Relaxed structures from a DFT study of these cases:
- C in place of one Mo atom in the top plane of the Mo(110) surface
- C in place of one Mo atom 2.1 Å below the Mo(110) surface
- C in place of one Mo atom 4.4 Å below the Mo(110) surface

They can include metastable forms, forms that only their symmetry keeps from distorting, and reference structures, such as a clean host or a free molecule. Many lattices were held, and may come from another functional. Learned potentials proposed many of the starting structures, and made any amorphous part.

A slab (1 C and 47 Mo atoms), relaxed in rev-vdW-DF2 with the first 16 atoms held:
48
Lattice="7.7127 0 0 -2.5709 7.2716 0 0 0 24.6" pbc="T T F"
Mo 0 0 5.5
Mo 2.571 0.909 5.5
Mo 5.142 1.818 5.5
Mo 0 2.727 5.5
Mo 2.571 3.636 5.5
Mo 5.142 4.545 5.5
Mo 0 5.454 5.5
Mo 2.571 6.363 5.5
Mo 3.856 0 7.727
Mo 6.427 0.909 7.727
Mo 1.286 1.818 7.727
Mo 3.856 2.727 7.727
Mo -1.286 3.636 7.727
Mo 1.286 4.545 7.727
Mo 3.856 5.454 7.727
Mo -1.286 6.363 7.727
Mo 2.571 0.909 9.954
Mo 5.145 1.82 9.963
Mo 0.005 2.723 9.956
Mo 2.572 3.637 9.956
Mo 5.145 4.543 9.954
Mo -0.001 5.45 9.963
Mo 2.574 6.36 9.961
Mo 5.141 7.27 9.956
Mo 6.423 0.91 12.188
Mo 1.28 1.822 12.18
Mo 3.854 2.721 12.176
Mo 6.413 3.646 12.21
Mo 1.283 4.548 12.188
Mo 3.864 5.448 12.183
Mo -1.281 6.366 12.176
Mo 1.294 7.265 12.183
Mo 2.54 0.931 14.389
Mo 5.126 1.797 14.447
Mo 2.595 3.65 14.399
Mo 5.149 4.539 14.416
Mo 0.014 5.476 14.447
Mo 2.593 6.347 14.446
Mo 5.136 7.244 14.399
Mo -0.012 2.735 14.453
Mo 6.36 0.74 16.502
Mo 1.24 1.85 16.527
Mo 3.858 2.747 16.516
Mo -1.27 3.625 16.492
Mo 1.423 4.665 16.502
Mo -1.303 6.354 16.516
Mo 3.633 0.158 16.589
C 2.8 6.2 16.714

A slab (1 C and 47 Mo atoms), relaxed in rev-vdW-DF2 with the first 16 atoms held:
48
Lattice="7.7127 0 0 -2.5709 7.2716 0 0 0 24.6" pbc="T T F"
Mo 0 0 5.5
Mo 2.571 0.909 5.5
Mo 5.142 1.818 5.5
Mo 0 2.727 5.5
Mo 2.571 3.636 5.5
Mo 5.142 4.545 5.5
Mo 0 5.454 5.5
Mo 2.571 6.363 5.5
Mo 3.856 0 7.727
Mo 6.427 0.909 7.727
Mo 1.286 1.818 7.727
Mo 3.856 2.727 7.727
Mo -1.286 3.636 7.727
Mo 1.286 4.545 7.727
Mo 3.856 5.454 7.727
Mo -1.286 6.363 7.727
Mo 2.572 0.91 9.955
Mo 5.139 1.82 9.958
Mo 0 2.728 9.955
Mo 2.575 3.642 9.958
Mo 5.141 4.541 9.958
Mo 0.003 5.452 9.958
Mo 2.568 6.36 9.958
Mo 5.14 7.269 9.955
Mo 6.409 0.915 12.165
Mo 1.297 1.834 12.158
Mo 3.857 2.73 12.2
Mo 6.417 3.637 12.192
Mo 1.289 4.546 12.2
Mo 3.855 5.452 12.205
Mo -1.274 6.347 12.165
Mo 1.29 7.262 12.192
Mo 0.064 0.09 14.273
Mo 2.59 0.879 14.416
Mo -0.035 2.734 14.416
Mo 2.554 3.612 14.446
Mo 5.138 1.796 14.45
Mo 5.074 4.579 14.52
Mo -0.02 5.443 14.45
Mo 2.626 6.31 14.52
C 4.331 6.126 15.857
Mo 3.781 0.017 16.545
Mo 6.435 0.786 16.536
Mo 1.247 1.763 16.515
Mo 3.874 2.632 16.537
Mo -1.244 3.571 16.545
Mo 1.19 4.53 16.537
Mo -1.404 6.329 16.535

A slab (1 C and 47 Mo atoms), relaxed in rev-vdW-DF2 with the first 16 atoms held:
48
Lattice="7.7127 0 0 -2.5709 7.2716 0 0 0 24.6" pbc="T T F"
Mo 0 0 5.5
Mo 2.571 0.909 5.5
Mo 5.142 1.818 5.5
Mo 0 2.727 5.5
Mo 2.571 3.636 5.5
Mo 5.142 4.545 5.5
Mo 0 5.454 5.5
Mo 2.571 6.363 5.5
Mo 3.856 0 7.727
Mo 6.427 0.909 7.727
Mo 1.286 1.818 7.727
Mo 3.856 2.727 7.727
Mo -1.286 3.636 7.727
Mo 1.286 4.545 7.727
Mo 3.856 5.454 7.727
Mo -1.286 6.363 7.727
Mo -0.003 0.02 9.946
Mo 5.126 4.533 9.933
Mo 0.009 5.454 9.95
Mo 2.568 0.915 9.973
Mo 5.143 1.823 9.966
Mo 0.005 2.734 9.965
Mo 2.563 3.628 9.965
Mo 2.567 6.371 9.953
Mo -1.343 6.28 12.074
Mo 3.83 0.041 12.242
Mo 6.423 0.919 12.167
Mo 3.896 2.774 12.196
Mo -1.246 3.626 12.199
Mo 1.295 4.571 12.188
Mo 3.853 5.466 12.15
Mo 1.368 1.798 12.287
C 2.12 0.268 13.578
Mo -2.54 7.261 14.341
Mo -0.002 2.796 14.411
Mo 2.607 3.709 14.405
Mo 5.195 4.56 14.429
Mo 2.63 6.391 14.43
Mo 5.14 1.813 14.47
Mo 0.041 5.646 14.464
Mo 2.065 1.279 15.434
Mo 6.631 0.9 16.502
Mo -1.199 3.669 16.502
Mo 1.368 4.557 16.517
Mo 3.965 5.496 16.538
Mo 4.03 2.731 16.565
Mo 1.515 7.206 16.617
Mo -1.218 6.318 16.661

A slab (1 C and 47 Mo atoms), relaxed in rev-vdW-DF2 with the first 16 atoms held:
48
Lattice="7.7127 0 0 -2.5709 7.2716 0 0 0 24.6" pbc="T T F"
Mo 0 0 5.5
Mo 2.571 0.909 5.5
Mo 5.142 1.818 5.5
Mo 0 2.727 5.5
Mo 2.571 3.636 5.5
Mo 5.142 4.545 5.5
Mo 0 5.454 5.5
Mo 2.571 6.363 5.5
Mo 3.856 0 7.727
Mo 6.427 0.909 7.727
Mo 1.286 1.818 7.727
Mo 3.856 2.727 7.727
Mo -1.286 3.636 7.727
Mo 1.286 4.545 7.727
Mo 3.856 5.454 7.727
Mo -1.286 6.363 7.727
Mo 5.142 1.813 9.943
Mo 5.136 4.549 9.941
Mo 0.005 5.455 9.943
Mo 0 0.005 9.965
Mo 2.571 0.909 9.961
Mo 0.005 2.723 9.953
Mo 2.566 3.634 9.965
Mo 2.564 6.368 9.97
Mo 3.872 2.734 12.149
Mo 6.415 3.644 12.138
Mo -1.287 6.345 12.149
Mo 3.828 0.02 12.194
Mo 6.435 0.917 12.17
Mo 1.281 4.534 12.17
Mo 3.844 5.463 12.199
Mo 1.317 1.795 12.265
C 1.577 1.612 14.437
Mo 5.124 1.839 14.362
Mo -0.177 2.852 14.406
Mo 5.086 4.585 14.417
Mo -0.026 5.464 14.362
Mo 2.562 6.369 14.358
Mo 0.09 0.065 14.466
Mo 2.539 3.53 14.466
Mo 3.05 0.57 15.465
Mo 6.262 0.939 16.486
Mo 1.056 1.98 16.537
Mo 1.202 4.691 16.486
Mo 3.763 5.52 16.487
Mo 3.831 2.848 16.621
Mo 6.317 3.714 16.572
Mo -1.407 6.347 16.621

A slab (1 C and 47 Mo atoms), relaxed in rev-vdW-DF2 with the first 16 atoms held:
48
Lattice="7.7127 0 0 -2.5709 7.2716 0 0 0 24.6" pbc="T T F"
Mo 0 0 5.5
Mo 2.571 0.909 5.5
Mo 5.142 1.818 5.5
Mo 0 2.727 5.5
Mo 2.571 3.636 5.5
Mo 5.142 4.545 5.5
Mo 0 5.454 5.5
Mo 2.571 6.363 5.5
Mo 3.856 0 7.727
Mo 6.427 0.909 7.727
Mo 1.286 1.818 7.727
Mo 3.856 2.727 7.727
Mo -1.286 3.636 7.727
Mo 1.286 4.545 7.727
Mo 3.856 5.454 7.727
Mo -1.286 6.363 7.727
Mo -0.081 5.34 9.801
Mo 0.019 0.014 9.97
Mo 5.165 1.85 9.977
Mo 0.034 2.709 9.96
Mo 2.578 3.659 9.971
Mo 5.114 4.571 9.96
Mo 2.64 0.879 10.053
Mo 2.519 6.418 10.053
C 0.805 6.593 11.307
Mo 6.461 0.939 12.182
Mo 1.304 1.895 12.195
Mo 3.873 2.77 12.182
Mo -1.256 3.678 12.166
Mo 1.297 4.708 12.165
Mo 3.922 5.497 12.194
Mo -1.136 6.428 12.165
Mo 0.049 0.06 14.4
Mo 2.602 0.973 14.396
Mo 5.171 1.86 14.374
Mo 0.036 2.8 14.405
Mo 2.61 3.702 14.4
Mo 5.198 4.604 14.405
Mo 0.043 5.515 14.43
Mo 2.62 6.414 14.396
Mo 3.904 0.067 16.505
Mo 6.469 0.969 16.516
Mo 1.363 1.855 16.506
Mo 3.898 2.787 16.516
Mo -1.245 3.694 16.515
Mo 1.33 4.605 16.532
Mo 3.865 5.539 16.506
Mo -1.244 6.425 16.533

A slab (1 C and 47 Mo atoms), relaxed in rev-vdW-DF2 with the first 16 atoms held:
48
Lattice="7.7127 0 0 -2.5709 7.2716 0 0 0 24.6" pbc="T T F"
Mo 0 0 5.5
Mo 2.571 0.909 5.5
Mo 5.142 1.818 5.5
Mo 0 2.727 5.5
Mo 2.571 3.636 5.5
Mo 5.142 4.545 5.5
Mo 0 5.454 5.5
Mo 2.571 6.363 5.5
Mo 3.856 0 7.727
Mo 6.427 0.909 7.727
Mo 1.286 1.818 7.727
Mo 3.856 2.727 7.727
Mo -1.286 3.636 7.727
Mo 1.286 4.545 7.727
Mo 3.856 5.454 7.727
Mo -1.286 6.363 7.727
Mo 5.152 1.805 9.938
Mo -0.022 2.743 9.916
Mo 0.015 5.448 9.938
Mo 7.706 0.007 9.955
Mo 2.591 0.895 10.046
Mo 2.562 3.639 9.955
Mo 5.134 4.55 9.973
Mo 2.574 6.36 9.951
Mo 1.054 1.981 12.142
C 2.813 0.737 12.152
Mo 6.376 0.892 12.16
Mo 3.814 2.594 12.164
Mo 6.381 3.668 12.161
Mo 1.284 4.599 12.16
Mo 3.839 5.466 12.158
Mo -1.174 6.447 12.164
Mo 2.607 0.883 14.281
Mo 0.003 0.012 14.37
Mo 5.163 1.804 14.4
Mo -0.018 2.739 14.425
Mo 2.56 3.629 14.37
Mo 5.141 4.545 14.363
Mo 0.02 5.438 14.4
Mo 2.579 6.356 14.377
Mo 3.853 0.001 16.498
Mo 6.417 0.91 16.522
Mo 1.283 1.818 16.502
Mo 3.818 2.705 16.478
Mo 6.399 3.655 16.5
Mo 1.282 4.555 16.522
Mo 3.814 5.483 16.475
Mo -1.278 6.407 16.478
